Relaxed structures: Fd-3m Si(100) on P-4m2 InGaP2(112) [zincblende (110)]

6 cells of Si(100) on 2 of InGaP2(112), with [001] along [1-10]; the film is strained by +3.8% and −1.5% in the plane and −0.8% along its normal. The learned potential PET-MAD placed the film on the substrate, for up to three pairs of terminations. DFT then relaxed up to 6 Å on each side of the interface, with the rest of the substrate held and the rest of the film rigid, and the same atoms of each slab alone.

The interface (Ga22H12In22P44Si102), relaxed in r2SCAN+rVV10:
202
Lattice="5.6352 0 0 0 16.0437 0 0 0 60.48" pbc="T T F"
P 4.179 1.657 7.661
P 4.179 9.679 7.661
P 3.953 5.893 7.817
P 3.953 13.915 7.817
In 5.257 3.819 8.325
In 5.257 11.841 8.325
Ga 5.234 7.747 8.39
Ga 5.234 15.769 8.39
In 2.818 1.778 9.838
In 2.818 9.8 9.838
Ga 2.808 5.791 9.914
P 1.402 7.706 9.881
Ga 2.808 13.812 9.914
P 1.402 15.728 9.881
P 1.413 3.874 10.058
P 1.413 11.896 10.058
P 4.22 5.732 11.861
P 4.22 13.754 11.861
P 4.183 1.892 12.011
Ga 5.616 3.798 11.982
In 5.619 7.838 11.986
P 4.183 9.914 12.011
Ga 5.616 11.82 11.982
In 5.619 15.859 11.986
P 1.409 3.742 13.876
P 1.409 11.764 13.876
Ga 2.818 1.822 13.961
In 2.818 5.833 13.961
P 1.409 7.925 14.046
Ga 2.818 9.844 13.961
In 2.818 13.855 13.961
P 1.409 15.946 14.046
P 4.226 1.762 15.882
P 4.226 9.784 15.882
In 0 3.854 15.967
Ga 0 7.865 15.967
In 0 11.876 15.967
Ga 0 15.887 15.967
P 4.226 5.945 16.051
P 4.226 13.967 16.051
P 1.409 7.805 17.887
P 1.409 15.827 17.887
In 2.818 1.875 17.972
Ga 2.818 5.886 17.972
In 2.818 9.896 17.972
Ga 2.818 13.907 17.972
P 1.409 3.966 18.057
P 1.409 11.988 18.057
P 4.226 5.826 19.892
P 4.226 13.848 19.892
Ga 0 3.906 19.977
In 0 7.917 19.977
Ga 0 11.928 19.977
In 0 15.939 19.977
P 4.226 1.987 20.062
P 4.226 10.009 20.062
P 1.409 3.846 21.898
P 1.409 11.868 21.898
Ga 2.818 1.927 21.982
In 2.818 5.938 21.982
Ga 2.818 9.949 21.982
In 2.818 13.96 21.982
P 1.409 0.007 22.067
P 1.409 8.029 22.067
P 4.198 1.835 23.917
In 5.598 3.933 23.928
Ga 5.62 8.002 23.939
P 4.212 9.905 23.941
P 4.265 6.053 24.018
In 0.044 11.961 24.032
Ga 5.607 15.948 23.993
P 4.2 14.032 24.136
P 1.455 7.907 25.764
Ga 2.866 6.044 25.915
In 2.705 1.927 25.965
P 1.443 4.111 25.977
P 1.322 15.88 25.963
In 2.911 9.932 26.144
Ga 2.808 13.998 26.112
P 1.444 12.023 26.156
Ga 5.277 4.205 27.396
In 0.193 7.64 27.882
P 4.186 2.246 28.001
P 3.958 5.947 27.993
Ga 0.094 11.931 28.136
P 4.258 13.969 28.068
In 0.102 0.116 28.192
P 4.409 9.797 28.224
Si 3.228 2.894 29.992
Si 1.628 7.047 29.961
Si 3.465 8.769 30.129
Si 1.423 12.17 30.139
Si 3.288 13.791 30.128
Si 1.374 1.26 30.177
Si 2.404 5.008 31.04
Si 5.18 2.268 31.344
Si 5.308 7.722 31.297
Si 2.372 10.405 31.397
Si 5.205 13.015 31.395
Si 2.429 15.626 31.398
Si 3.87 6.266 32.544
Si 0.952 3.761 32.57
Si 3.858 0.91 32.735
Si 0.952 9.07 32.725
Si 3.851 11.644 32.743
Si 0.934 14.393 32.734
Si 2.383 2.35 33.954
Si 5.221 5.014 34.022
Si 2.427 7.645 33.951
Si 2.399 13.024 34.018
Si 5.224 10.348 34.104
Si 5.232 15.698 34.113
Si 0.997 0.992 35.379
Si 3.814 3.666 35.379
Si 0.997 6.34 35.379
Si 3.814 9.014 35.379
Si 0.997 11.688 35.379
Si 3.814 14.362 35.379
Si 5.223 2.329 36.726
Si 2.406 5.003 36.726
Si 5.223 7.677 36.726
Si 2.406 10.351 36.726
Si 5.223 13.025 36.726
Si 2.406 15.699 36.726
Si 3.814 0.992 38.072
Si 0.997 3.666 38.072
Si 3.814 6.34 38.072
Si 0.997 9.014 38.072
Si 3.814 11.688 38.072
Si 0.997 14.362 38.072
Si 2.406 2.329 39.419
Si 5.223 5.003 39.419
Si 2.406 7.677 39.419
Si 5.223 10.351 39.419
Si 2.406 13.025 39.419
Si 5.223 15.699 39.419
Si 0.997 0.992 40.766
Si 3.814 3.666 40.766
Si 0.997 6.34 40.766
Si 3.814 9.014 40.766
Si 0.997 11.688 40.766
Si 3.814 14.362 40.766
Si 5.223 2.329 42.113
Si 2.406 5.003 42.113
Si 5.223 7.677 42.113
Si 2.406 10.351 42.113
Si 5.223 13.025 42.113
Si 2.406 15.699 42.113
Si 3.814 0.992 43.46
Si 0.997 3.666 43.46
Si 3.814 6.34 43.46
Si 0.997 9.014 43.46
Si 3.814 11.688 43.46
Si 0.997 14.362 43.46
Si 2.406 2.329 44.807
Si 5.223 5.003 44.807
Si 2.406 7.677 44.807
Si 5.223 10.351 44.807
Si 2.406 13.025 44.807
Si 5.223 15.699 44.807
Si 0.997 0.992 46.154
Si 3.814 3.666 46.154
Si 0.997 6.34 46.154
Si 3.814 9.014 46.154
Si 0.997 11.688 46.154
Si 3.814 14.362 46.154
Si 5.226 2.331 47.498
Si 2.408 5.005 47.498
Si 5.226 7.679 47.498
Si 2.408 10.353 47.498
Si 5.226 13.027 47.498
Si 2.408 15.701 47.498
Si 3.83 0.981 48.842
Si 1.013 3.654 48.842
Si 3.83 6.328 48.842
Si 1.013 9.002 48.842
Si 3.83 11.676 48.842
Si 1.013 14.35 48.842
Si 2.424 2.317 50.188
Si 5.241 4.991 50.188
Si 2.424 7.665 50.188
Si 5.241 10.339 50.188
Si 2.424 13.013 50.188
Si 5.241 15.687 50.188
Si 0.803 1.208 51.471
Si 3.62 3.882 51.471
Si 0.803 6.556 51.471
Si 3.62 9.229 51.471
Si 0.803 11.903 51.471
Si 3.62 14.577 51.471
H 5.45 2.281 51.732
H 2.633 4.955 51.732
H 5.45 7.629 51.732
H 2.633 10.303 51.732
H 5.45 12.976 51.732
H 2.633 15.65 51.732
H 1.195 0.749 52.826
H 4.013 3.423 52.826
H 1.195 6.097 52.826
H 4.013 8.771 52.826
H 1.195 11.445 52.826
H 4.013 14.119 52.826

The strained slab of Fd-3m Si(100) alone (H12Si102), relaxed in r2SCAN+rVV10:
114
Lattice="5.6352 0 0 0 16.0437 0 0 0 35.84" pbc="T T F"
Si 1.583 1.535 6.614
Si 1.582 6.882 6.612
Si 1.583 12.23 6.614
Si 3.228 3.074 6.669
Si 3.226 8.421 6.668
Si 3.228 13.769 6.669
Si 5.237 2.313 7.623
Si 5.237 7.661 7.622
Si 5.237 13.008 7.623
Si 2.41 4.995 7.676
Si 2.411 10.342 7.676
Si 2.411 15.69 7.677
Si 3.891 0.925 9.031
Si 0.935 3.709 9.033
Si 3.89 6.273 9.031
Si 0.935 9.056 9.032
Si 3.891 11.62 9.031
Si 0.935 14.404 9.033
Si 2.412 2.316 10.332
Si 2.412 7.664 10.332
Si 2.413 13.011 10.332
Si 5.23 4.991 10.459
Si 5.23 10.338 10.459
Si 5.23 15.686 10.459
Si 1.004 0.978 11.748
Si 3.822 3.652 11.748
Si 1.004 6.326 11.748
Si 3.822 9 11.748
Si 1.004 11.674 11.748
Si 3.822 14.348 11.748
Si 5.231 2.315 13.095
Si 2.413 4.989 13.095
Si 5.231 7.663 13.095
Si 2.413 10.337 13.095
Si 5.231 13.011 13.095
Si 2.413 15.685 13.095
Si 3.822 0.978 14.441
Si 1.004 3.652 14.441
Si 3.822 6.326 14.441
Si 1.004 9 14.441
Si 3.822 11.674 14.441
Si 1.004 14.348 14.441
Si 2.413 2.315 15.788
Si 5.231 4.989 15.788
Si 2.413 7.663 15.788
Si 5.231 10.337 15.788
Si 2.413 13.011 15.788
Si 5.231 15.685 15.788
Si 1.004 0.978 17.135
Si 3.822 3.652 17.135
Si 1.004 6.326 17.135
Si 3.822 9 17.135
Si 1.004 11.674 17.135
Si 3.822 14.348 17.135
Si 5.231 2.315 18.482
Si 2.413 4.989 18.482
Si 5.231 7.663 18.482
Si 2.413 10.337 18.482
Si 5.231 13.011 18.482
Si 2.413 15.685 18.482
Si 3.822 0.978 19.829
Si 1.004 3.652 19.829
Si 3.822 6.326 19.829
Si 1.004 9 19.829
Si 3.822 11.674 19.829
Si 1.004 14.348 19.829
Si 2.413 2.315 21.176
Si 5.231 4.989 21.176
Si 2.413 7.663 21.176
Si 5.231 10.337 21.176
Si 2.413 13.011 21.176
Si 5.231 15.685 21.176
Si 1.004 0.978 22.523
Si 3.822 3.652 22.523
Si 1.004 6.326 22.523
Si 3.822 9 22.523
Si 1.004 11.674 22.523
Si 3.822 14.348 22.523
Si 5.234 2.317 23.867
Si 2.416 4.991 23.867
Si 5.234 7.665 23.867
Si 2.416 10.339 23.867
Si 5.234 13.013 23.867
Si 2.416 15.687 23.867
Si 3.838 0.966 25.211
Si 1.02 3.64 25.211
Si 3.838 6.314 25.211
Si 1.02 8.988 25.211
Si 3.838 11.662 25.211
Si 1.02 14.336 25.211
Si 2.431 2.303 26.557
Si 5.249 4.977 26.557
Si 2.431 7.651 26.557
Si 5.249 10.325 26.557
Si 2.431 12.999 26.557
Si 5.249 15.673 26.557
Si 0.81 1.194 27.84
Si 3.628 3.867 27.84
Si 0.81 6.541 27.84
Si 3.628 9.215 27.84
Si 0.81 11.889 27.84
Si 3.628 14.563 27.84
H 5.458 2.267 28.101
H 2.64 4.941 28.101
H 5.458 7.614 28.101
H 2.64 10.288 28.101
H 5.458 12.962 28.101
H 2.64 15.636 28.101
H 1.203 0.735 29.195
H 4.02 3.409 29.195
H 1.203 6.083 29.195
H 4.02 8.757 29.195
H 1.203 11.431 29.195
H 4.02 14.105 29.195
